Relaxed structures: P63/mmc CuS(0001) on I41/amd WB(001)

5 cells of CuS(0001) on 6 of WB(001), with [1-100] along [010]; the film is strained by −0.2% and −4.0% in the plane and +1.0% along its normal. The learned potential PET-MAD placed the film on the substrate, for up to three pairs of terminations. DFT then relaxed up to 6 Å on each side of the interface, with the rest of the substrate held and the rest of the film rigid, and the same atoms of each slab alone.

The interface (36 B, 30 Cu, 30 S and 36 W atoms), relaxed in r2SCAN+rVV10:
132
Lattice="-6.2467 0 0 -3.1234 -9.3701 0 0 0 40.32" pbc="T T F"
B -7.809 -6.248 6.5
B -4.686 -6.248 6.5
B -4.686 -3.125 6.5
B -1.562 -3.125 6.5
B -4.686 -0.002 6.5
B -1.562 -0.002 6.5
W -6.247 -7.811 6.986
W -3.124 -7.811 6.986
W -6.247 -4.688 6.986
W -3.124 -4.688 6.986
W -6.247 -1.564 6.986
W -3.124 -1.564 6.986
W -7.81 -6.249 8.805
W -4.686 -6.249 8.805
W -4.686 -3.126 8.805
W -1.563 -3.126 8.805
W -4.686 -0.003 8.805
W -1.563 -0.003 8.805
B -6.249 -7.81 9.438
B -3.126 -7.81 9.438
B -6.249 -4.687 9.438
B -3.126 -4.687 9.438
B -6.249 -1.563 9.438
B -3.126 -1.563 9.438
B -7.809 -7.81 10.524
B -4.686 -7.81 10.524
B -4.686 -4.686 10.524
B -1.563 -4.686 10.524
B -4.686 -1.563 10.524
B -1.563 -1.563 10.524
W -6.249 -6.248 11.221
W -3.125 -6.248 11.221
W -6.249 -3.125 11.221
W -3.125 -3.125 11.221
W -3.125 -0.001 11.221
W -0.002 -0.001 11.221
W -7.809 -7.811 12.993
W -4.688 -7.811 13.008
W -4.686 -4.682 13.007
W -1.562 -4.68 12.998
W -4.685 -1.568 13.001
W -1.563 -1.566 13.006
B -6.248 -6.245 13.686
B -3.126 -6.245 13.684
B -6.248 -3.124 13.701
B -3.124 -3.125 13.698
B -3.125 -0.005 13.689
B -0.002 -0.003 13.688
B -6.251 -7.809 14.755
B -3.123 -7.81 14.751
B -6.252 -4.683 14.765
B -3.124 -4.685 14.76
B -6.247 -1.565 14.763
B -3.127 -1.566 14.763
W -7.811 -6.247 15.401
W -4.686 -6.246 15.423
W -4.684 -3.126 15.433
W -1.565 -3.125 15.43
W -4.686 -0.002 15.408
W -1.565 -0.003 15.427
W -6.242 -7.807 17.221
W -3.142 -7.808 17.205
W -3.129 -4.695 17.243
W -6.256 -1.556 17.247
W -6.26 -4.699 17.257
W -3.14 -1.552 17.26
B -7.821 -9.348 17.673
B -7.821 -6.266 17.654
B -4.694 -3.13 17.74
B -1.569 -3.124 17.728
B -4.693 -9.357 17.761
B -4.691 -6.26 17.758
Cu -4.677 -7.856 19.437
Cu -4.653 -4.324 19.47
Cu -1.527 -2.011 19.48
Cu -7.711 -5.828 19.608
Cu -4.619 -0.655 19.559
S -6.763 -7.9 20.369
S -3.572 -6.057 20.443
S -6.684 -4.016 20.437
S -3.542 -2.383 20.458
S -0.433 -0.305 20.45
S -6.568 -7.879 22.495
S -3.469 -6.004 22.541
S -6.56 -4.129 22.548
S -0.336 -0.378 22.548
S -3.439 -2.258 22.562
Cu -8.68 -7.872 23.253
Cu -5.595 -6.021 23.252
Cu -2.441 -4.142 23.257
Cu -5.571 -2.251 23.257
Cu -2.465 -0.365 23.253
S -8.781 -7.889 25.579
Cu -4.66 -7.889 25.58
Cu -7.783 -6.015 25.58
S -5.658 -6.015 25.579
Cu -4.66 -4.141 25.58
S -2.534 -4.141 25.579
S -5.658 -2.267 25.579
Cu -1.536 -2.267 25.58
Cu -4.66 -0.393 25.58
S -2.535 -0.393 25.579
Cu -8.817 -7.888 27.907
Cu -5.694 -6.014 27.907
Cu -2.57 -4.14 27.907
Cu -5.694 -2.266 27.907
Cu -2.57 -0.392 27.907
S -6.699 -7.888 28.642
S -3.575 -6.013 28.642
S -6.699 -4.139 28.642
S -3.575 -2.265 28.642
S -0.452 -0.391 28.642
S -6.691 -7.895 30.732
S -3.568 -6.021 30.732
S -6.691 -4.147 30.732
S -3.568 -2.272 30.732
S -0.445 -0.399 30.732
Cu -4.57 -7.893 31.514
Cu -7.694 -6.019 31.514
Cu -4.57 -4.145 31.514
Cu -1.447 -2.271 31.514
Cu -4.57 -0.397 31.514
Cu -8.708 -7.897 33.822
S -4.587 -7.898 33.79
S -7.71 -6.024 33.79
Cu -5.584 -6.023 33.822
S -4.587 -4.15 33.79
Cu -2.461 -4.149 33.822
Cu -5.584 -2.275 33.822
S -1.464 -2.276 33.79
S -4.587 -0.402 33.79
Cu -2.461 -0.401 33.822

The strained slab of P63/mmc CuS(0001) alone (30 Cu and 30 S atoms), relaxed in r2SCAN+rVV10:
60
Lattice="-6.2467 0 0 -3.1234 -9.3701 0 0 0 26.88" pbc="T T F"
Cu -4.479 -7.87 6.595
Cu -7.602 -5.996 6.595
Cu -4.479 -4.122 6.595
Cu -1.355 -2.248 6.595
Cu -4.479 -0.374 6.595
S -6.607 -7.869 6.84
S -3.484 -5.995 6.84
S -6.607 -4.12 6.84
S -3.484 -2.247 6.84
S -0.361 -0.372 6.84
S -6.6 -7.867 9.009
S -3.477 -5.994 9.009
S -6.6 -4.12 9.009
S -3.477 -2.245 9.009
S -0.354 -0.371 9.009
Cu -8.728 -7.866 9.774
Cu -5.605 -5.992 9.774
Cu -2.481 -4.118 9.774
Cu -5.605 -2.244 9.774
Cu -2.481 -0.37 9.774
S -8.708 -7.865 12.059
Cu -4.587 -7.865 12.06
Cu -7.71 -5.991 12.06
S -5.585 -5.991 12.059
Cu -4.587 -4.117 12.06
S -2.462 -4.117 12.059
S -5.585 -2.243 12.059
Cu -1.464 -2.243 12.06
Cu -4.587 -0.369 12.06
S -2.462 -0.369 12.059
Cu -8.744 -7.864 14.388
Cu -5.621 -5.99 14.388
Cu -2.498 -4.116 14.388
Cu -5.621 -2.242 14.388
Cu -2.498 -0.368 14.388
S -6.626 -7.864 15.123
S -3.502 -5.99 15.123
S -6.626 -4.116 15.123
S -3.502 -2.242 15.123
S -0.379 -0.368 15.123
S -6.618 -7.871 17.212
S -3.495 -5.997 17.212
S -6.619 -4.123 17.212
S -3.495 -2.249 17.212
S -0.372 -0.375 17.212
Cu -4.498 -7.869 17.994
Cu -7.621 -5.995 17.994
Cu -4.498 -4.122 17.994
Cu -1.374 -2.247 17.994
Cu -4.498 -0.373 17.994
Cu -8.635 -7.874 20.302
S -4.514 -7.874 20.271
S -7.638 -6 20.271
Cu -5.512 -6 20.302
S -4.514 -4.126 20.271
Cu -2.388 -4.126 20.302
Cu -5.512 -2.252 20.302
S -1.391 -2.252 20.271
S -4.514 -0.378 20.271
Cu -2.388 -0.378 20.302

The interface (36 B, 30 Cu, 30 S and 36 W atoms), relaxed in r2SCAN+rVV10:
132
Lattice="-6.2467 0 0 -3.1234 -9.3701 0 0 0 40.96" pbc="T T F"
B -7.809 -6.248 6.805
B -4.686 -6.248 6.805
B -4.686 -3.125 6.805
B -1.562 -3.125 6.805
B -4.686 -0.002 6.805
B -1.562 -0.002 6.805
W -6.247 -7.811 7.291
W -3.124 -7.811 7.291
W -6.247 -4.688 7.291
W -3.124 -4.688 7.291
W -6.247 -1.564 7.291
W -3.124 -1.564 7.291
W -7.81 -6.249 9.11
W -4.686 -6.249 9.11
W -4.686 -3.126 9.11
W -1.563 -3.126 9.11
W -4.686 -0.003 9.11
W -1.563 -0.003 9.11
B -6.249 -7.81 9.743
B -3.126 -7.81 9.743
B -6.249 -4.687 9.743
B -3.126 -4.687 9.743
B -6.249 -1.563 9.743
B -3.126 -1.563 9.743
B -7.809 -7.81 10.83
B -4.686 -7.81 10.83
B -4.686 -4.686 10.83
B -1.563 -4.686 10.83
B -4.686 -1.563 10.83
B -1.563 -1.563 10.83
W -6.249 -6.248 11.526
W -3.125 -6.248 11.526
W -6.249 -3.125 11.526
W -3.125 -3.125 11.526
W -3.125 -0.001 11.526
W -0.002 -0.001 11.526
W -7.814 -7.809 13.299
W -4.681 -7.81 13.285
W -4.681 -4.683 13.289
W -1.567 -4.686 13.301
W -4.684 -1.561 13.3
W -1.56 -1.563 13.297
B -6.251 -6.247 13.977
B -3.12 -6.248 14.005
B -6.249 -3.122 13.992
B -3.122 -3.125 14.004
B -6.245 0 14.005
B -3.126 -0.003 13.988
B -6.243 -7.813 15.051
B -3.124 -7.797 15.059
B -6.243 -4.679 15.056
B -3.124 -4.702 15.063
B -3.12 -1.582 15.075
B -6.244 -1.541 15.075
W -7.786 -9.356 15.723
W -4.706 -9.363 15.701
W -7.768 -6.249 15.73
W -4.715 -6.25 15.692
W -4.702 -3.13 15.706
W -1.546 -3.135 15.722
W -3.108 -7.801 17.49
W -3.11 -4.698 17.497
W -3.116 -1.585 17.6
W -6.242 -1.543 17.577
W -6.205 -7.821 17.736
W -6.212 -4.672 17.712
B -4.629 -6.248 17.911
B -4.651 -3.127 17.943
B -1.522 0.001 17.93
B -7.805 -9.366 18.021
B -1.556 -3.129 18.009
B -7.812 -6.248 18.083
Cu -8.029 -8.002 19.712
Cu -1.775 -4.414 19.722
Cu -4.84 -2.315 19.81
Cu -1.707 -0.698 19.83
Cu -4.867 -6.193 19.915
S -5.922 -8.095 20.482
S -5.916 -4.293 20.487
S -2.769 -2.496 20.595
S -5.884 -0.519 20.616
S -2.765 -6.201 20.654
Cu -5.954 -8.059 22.787
Cu -5.957 -4.33 22.782
Cu -2.834 -2.427 22.819
Cu -5.957 -0.587 22.829
Cu -2.828 -6.19 22.851
S -3.831 -8.07 23.525
S -6.956 -6.194 23.524
S -3.833 -4.314 23.524
S -6.959 -2.453 23.524
S -3.836 -0.565 23.524
S -3.824 -8.066 25.623
S -6.948 -6.192 25.623
S -3.824 -4.318 25.623
S -6.948 -2.444 25.623
S -3.824 -0.57 25.623
Cu -7.953 -8.065 26.358
Cu -4.83 -6.191 26.358
Cu -1.706 -4.317 26.358
Cu -4.83 -2.443 26.358
Cu -1.706 -0.569 26.358
S -7.989 -8.067 28.685
Cu -5.863 -8.066 28.685
S -4.865 -6.193 28.685
Cu -2.74 -6.192 28.685
Cu -5.863 -4.318 28.685
S -1.742 -4.319 28.685
S -4.865 -2.445 28.685
Cu -2.74 -2.444 28.685
Cu -5.863 -0.57 28.685
S -1.742 -0.571 28.685
Cu -7.983 -8.062 30.994
Cu -4.86 -6.188 30.994
Cu -1.736 -4.314 30.994
Cu -4.859 -2.44 30.994
Cu -1.736 -0.566 30.994
S -3.859 -8.062 31.718
S -6.982 -6.188 31.718
S -3.859 -4.314 31.718
S -6.982 -2.44 31.718
S -3.859 -0.566 31.718
S -3.887 -8.086 33.903
S -7.01 -6.212 33.903
S -3.887 -4.338 33.903
S -7.01 -2.464 33.903
S -3.887 -0.59 33.903
Cu -6.014 -8.084 34.167
Cu -2.89 -6.21 34.167
Cu -6.014 -4.336 34.167
Cu -2.89 -2.462 34.167
Cu -6.014 -0.588 34.167

The strained slab of P63/mmc CuS(0001) alone (30 Cu and 30 S atoms), relaxed in r2SCAN+rVV10:
60
Lattice="-6.2467 0 0 -3.1234 -9.3701 0 0 0 26.88" pbc="T T F"
Cu -8.071 -8.049 6.582
S -5.951 -8.047 6.631
Cu -4.948 -6.175 6.584
S -2.828 -6.173 6.631
S -5.951 -4.299 6.631
Cu -1.824 -4.301 6.584
Cu -4.947 -2.426 6.584
S -2.827 -2.425 6.631
S -5.951 -0.551 6.631
Cu -1.824 -0.553 6.583
Cu -5.93 -8.05 8.899
Cu -2.807 -6.176 8.899
Cu -5.931 -4.303 8.899
Cu -2.807 -2.428 8.899
Cu -5.931 -0.554 8.899
S -3.817 -8.056 9.695
S -6.94 -6.182 9.695
S -3.817 -4.308 9.695
S -6.94 -2.434 9.695
S -3.817 -0.56 9.695
S -3.813 -8.052 11.782
S -6.936 -6.178 11.782
S -3.813 -4.304 11.782
S -6.936 -2.43 11.782
S -3.813 -0.556 11.782
Cu -7.941 -8.05 12.518
Cu -4.818 -6.176 12.518
Cu -1.694 -4.302 12.518
Cu -4.818 -2.428 12.518
Cu -1.694 -0.554 12.518
S -7.977 -8.052 14.845
Cu -5.851 -8.052 14.845
S -4.854 -6.178 14.845
Cu -2.728 -6.178 14.845
Cu -5.851 -4.304 14.845
S -1.73 -4.304 14.845
S -4.854 -2.43 14.845
Cu -2.728 -2.429 14.845
Cu -5.851 -0.555 14.845
S -1.73 -0.556 14.845
Cu -7.971 -8.047 17.153
Cu -4.848 -6.173 17.153
Cu -1.724 -4.299 17.153
Cu -4.848 -2.425 17.153
Cu -1.724 -0.551 17.153
S -3.847 -8.048 17.877
S -6.971 -6.174 17.877
S -3.847 -4.3 17.877
S -6.971 -2.426 17.877
S -3.847 -0.551 17.877
S -3.875 -8.071 20.062
S -6.998 -6.197 20.062
S -3.875 -4.323 20.062
S -6.998 -2.449 20.062
S -3.875 -0.575 20.062
Cu -6.002 -8.069 20.326
Cu -2.879 -6.196 20.326
Cu -6.002 -4.322 20.326
Cu -2.879 -2.447 20.326
Cu -6.002 -0.573 20.326
